Relaxed structures: Pnna GeAsSe(001) on P63mc CdSe(11-20)

2 cells of GeAsSe(001) on 2 of CdSe(11-20), with [010] along [1-101]; the film is strained by +4.1% and −2.1% in the plane and −0.8% along its normal. The learned potential PET-MAD placed the film on the substrate, for up to three pairs of terminations. DFT then relaxed up to 6 Å on each side of the interface, with the rest of the substrate held and the rest of the film rigid, and the same atoms of each slab alone.

The interface (32 As, 44 Cd, 32 Ge and 76 Se atoms), relaxed in r2SCAN+rVV10:
184
Lattice="7.0487 7.4971 0 -7.0487 7.4971 0 0 0 60.48" pbc="T T F"
Se 0.739 2.359 7.479
Se -2.785 5.131 7.479
Se 4.264 5.131 7.479
Se 0.739 9.856 7.479
Cd -0.38 4.565 8.174
Cd -3.907 10.423 8.176
Cd 3.142 10.423 8.176
Cd -0.38 12.062 8.174
Cd -0.022 1.241 9.721
Cd -3.549 6.252 9.72
Cd 3.5 6.252 9.72
Cd -0.022 8.738 9.721
Se 0.823 6.218 9.814
Se -2.7 8.772 9.815
Se 4.348 8.772 9.815
Se 0.823 13.715 9.814
Se 0.837 2.482 11.928
Se -2.688 5.013 11.929
Se 4.361 5.013 11.929
Se 0.837 9.98 11.928
Cd -0.031 4.984 11.996
Cd -3.556 10.008 11.995
Cd 3.493 10.008 11.995
Cd -0.031 12.481 11.996
Cd -0.002 1.25 14.116
Cd -3.526 6.248 14.116
Se 0.87 6.248 14.116
Cd 3.523 6.248 14.116
Se -2.654 8.747 14.116
Cd -0.002 8.747 14.116
Se 4.394 8.747 14.116
Se 0.87 13.745 14.116
Se 0.87 2.499 16.28
Se -2.654 4.998 16.28
Cd -0.002 4.998 16.28
Se 4.394 4.998 16.28
Cd -3.526 9.996 16.28
Se 0.87 9.996 16.28
Cd 3.523 9.996 16.28
Cd -0.002 12.495 16.28
Cd -0.002 1.25 18.444
Cd -3.526 6.248 18.444
Se 0.87 6.248 18.444
Cd 3.523 6.248 18.444
Se -2.654 8.747 18.444
Cd -0.002 8.747 18.444
Se 4.394 8.747 18.444
Se 0.87 13.745 18.444
Se 0.87 2.499 20.608
Se -2.654 4.998 20.608
Cd -0.002 4.998 20.608
Se 4.394 4.998 20.608
Cd -3.526 9.996 20.608
Se 0.87 9.996 20.608
Cd 3.523 9.996 20.608
Cd -0.002 12.495 20.608
Cd -0.002 1.25 22.772
Cd -3.526 6.248 22.772
Se 0.87 6.248 22.772
Cd 3.523 6.248 22.772
Se -2.654 8.747 22.772
Cd -0.002 8.747 22.772
Se 4.394 8.747 22.772
Se 0.87 13.745 22.772
Se 0.848 2.488 24.944
Cd -0.026 4.991 24.907
Se 4.376 5.013 24.943
Cd -3.547 10.006 24.906
Se 0.851 9.979 24.949
Cd 3.506 10.014 24.903
Cd -0.017 12.483 24.905
Se -2.679 5.021 24.953
Cd -0.015 1.24 27.135
Se 0.824 6.213 27.098
Cd 3.487 6.286 27.106
Cd -0.019 8.73 27.138
Se -2.684 8.78 27.088
Se 4.362 8.793 27.091
Se 0.852 13.722 27.079
Cd -3.524 6.259 27.161
Cd -0.332 12.077 28.74
Cd -0.335 4.553 28.787
Cd -3.852 10.436 28.761
Cd 3.186 10.45 28.761
Se 4.298 5.189 29.336
Se 0.789 2.317 29.374
Se -2.748 5.173 29.407
Se 0.764 9.845 29.374
Se -4.551 7.099 32.104
Se -1.042 8.006 32.075
Se -1.019 3.286 32.213
Se 2.448 4.316 32.157
As 6.012 6.949 32.39
As 2.538 8.229 32.383
As 2.506 10.688 32.425
As -0.992 11.984 32.395
Ge -2.782 7.546 33.586
Ge 0.739 3.798 33.685
Ge -6.16 7.39 33.819
Ge 0.591 7.755 33.78
Ge -2.927 11.52 33.811
Ge -2.65 3.625 33.894
Ge 4.264 7.581 34.016
Ge 0.736 11.328 34.012
As 1.3 1.913 35.227
As -2.261 5.703 35.21
As 0.206 5.726 35.197
As -3.283 9.446 35.161
Se 3.782 5.744 35.449
Se 0.226 9.478 35.417
Se 1.261 13.152 35.445
Se 4.753 9.373 35.503
Se 6.504 7.518 37.972
Se 2.039 7.616 37.966
Se 2.979 11.266 37.972
Se -1.485 11.364 37.966
As -0.484 3.817 38.212
As 1.985 3.827 38.201
As -4.008 7.565 38.212
As -1.54 7.575 38.201
Ge 2.512 9.438 39.43
Ge -1.012 13.186 39.43
Ge -0.864 1.761 39.596
Ge -4.388 5.509 39.596
Ge 2.365 5.878 39.591
Ge -1.159 9.627 39.591
Ge -1.007 5.703 39.777
Ge -4.531 9.451 39.777
As 4.281 6.335 41.043
As 4.269 8.809 41.044
As 0.757 10.083 41.043
As 0.745 12.558 41.044
Se 0.786 1.449 41.273
Se -2.739 5.197 41.273
Se 0.726 6.2 41.278
Se -2.798 9.949 41.278
Se -0.983 3.325 43.872
Se 2.484 4.33 43.878
Se -4.507 7.074 43.872
Se -1.04 8.078 43.878
As 6.032 6.936 44.108
As 2.518 8.206 44.107
As 2.507 10.684 44.108
As -1.006 11.955 44.107
Ge 0.749 3.82 45.372
Ge -2.775 7.569 45.372
Ge -2.626 3.635 45.557
Ge -6.15 7.383 45.557
Ge 0.605 7.758 45.561
Ge -2.92 11.507 45.561
Ge 4.274 7.568 45.719
Ge 0.75 11.316 45.719
As 1.276 1.942 46.941
As -2.248 5.691 46.941
As 0.218 5.702 46.942
As -3.306 9.45 46.942
Se 3.806 5.747 47.187
Se 4.741 9.393 47.181
Se 0.281 9.496 47.187
Se 1.216 13.141 47.181
Se 6.549 7.517 49.692
Se 2.005 7.628 49.686
Se 3.024 11.266 49.692
Se -1.52 11.377 49.686
As -0.488 3.809 49.955
As 1.983 3.842 49.951
As -4.013 7.557 49.955
As -1.541 7.59 49.951
Ge 2.513 9.447 51.134
Ge -1.012 13.195 51.134
Ge -0.857 1.753 51.322
Ge -4.381 5.501 51.322
Ge 2.357 5.898 51.318
Ge -1.167 9.646 51.318
Ge -1.011 5.703 51.514
Ge -4.535 9.451 51.514
As 4.288 6.341 52.744
As 4.262 8.8 52.745
As 0.764 10.089 52.744
As 0.737 12.548 52.745
Se 0.774 1.486 53.015
Se -2.75 5.235 53.015
Se 0.73 6.161 53.016
Se -2.795 9.91 53.016

The strained slab of Pnna GeAsSe(001) alone (32 As, 32 Ge and 32 Se atoms), relaxed in r2SCAN+rVV10:
96
Lattice="7.0487 7.4971 0 -7.0487 7.4971 0 0 0 34.56" pbc="T T F"
Se -0.996 3.359 6.839
Se 2.483 4.283 6.84
Se -4.521 7.108 6.839
Se -1.041 8.032 6.84
As 6.015 6.924 7.111
As 2.52 8.213 7.112
As 2.491 10.673 7.111
As -1.004 11.961 7.112
Ge 0.741 3.826 8.342
Ge -2.783 7.575 8.342
Ge -2.627 3.623 8.536
Ge -6.151 7.371 8.536
Ge 0.588 7.77 8.537
Ge -2.936 11.518 8.537
Ge 4.27 7.572 8.725
Ge 0.745 11.321 8.725
As 1.267 1.932 9.902
As -2.258 5.68 9.902
As 0.213 5.713 9.906
As -3.312 9.461 9.906
Se 3.76 5.752 10.167
Se 4.778 9.39 10.169
Se 0.236 9.501 10.167
Se 1.254 13.139 10.169
Se 6.493 7.517 12.678
Se 2.028 7.615 12.671
Se 2.969 11.266 12.678
Se -1.496 11.364 12.671
As -0.494 3.816 12.917
As 1.974 3.826 12.906
As -4.019 7.565 12.917
As -1.55 7.574 12.906
Ge 2.502 9.437 14.135
Ge -1.023 13.186 14.135
Ge -0.875 1.76 14.301
Ge -4.399 5.509 14.301
Ge 2.355 5.878 14.296
Ge -1.169 9.626 14.296
Ge -1.017 5.702 14.482
Ge -4.542 9.451 14.482
As 4.27 6.334 15.748
As 4.259 8.809 15.749
As 0.746 10.083 15.748
As 0.735 12.557 15.749
Se 0.775 1.448 15.979
Se -2.749 5.197 15.979
Se 0.715 6.199 15.983
Se -2.809 9.948 15.983
Se -0.994 3.324 18.577
Se 2.474 4.329 18.583
Se -4.518 7.073 18.577
Se -1.051 8.078 18.583
As 6.021 6.935 18.813
As 2.508 8.206 18.812
As 2.497 10.684 18.813
As -1.017 11.954 18.812
Ge 0.739 3.82 20.077
Ge -2.785 7.568 20.077
Ge -2.637 3.634 20.262
Ge -6.161 7.383 20.262
Ge 0.594 7.757 20.266
Ge -2.93 11.506 20.266
Ge 4.264 7.567 20.424
Ge 0.739 11.316 20.424
As 1.265 1.941 21.646
As -2.259 5.69 21.646
As 0.208 5.701 21.647
As -3.317 9.45 21.647
Se 3.795 5.747 21.892
Se 4.73 9.392 21.886
Se 0.271 9.495 21.892
Se 1.206 13.14 21.886
Se 6.538 7.517 24.397
Se 1.994 7.628 24.391
Se 3.014 11.265 24.397
Se -1.53 11.376 24.391
As -0.499 3.808 24.66
As 1.973 3.841 24.656
As -4.023 7.556 24.66
As -1.552 7.59 24.656
Ge 2.502 9.446 25.839
Ge -1.022 13.195 25.839
Ge -0.868 1.752 26.027
Ge -4.392 5.501 26.027
Ge 2.347 5.897 26.023
Ge -1.177 9.646 26.023
Ge -1.022 5.702 26.219
Ge -4.546 9.451 26.219
As 4.277 6.34 27.45
As 0.753 10.089 27.45
As 4.251 8.799 27.45
As 0.727 12.548 27.45
Se 0.764 1.486 27.72
Se -2.761 5.234 27.72
Se 0.719 6.161 27.721
Se -2.805 9.909 27.721
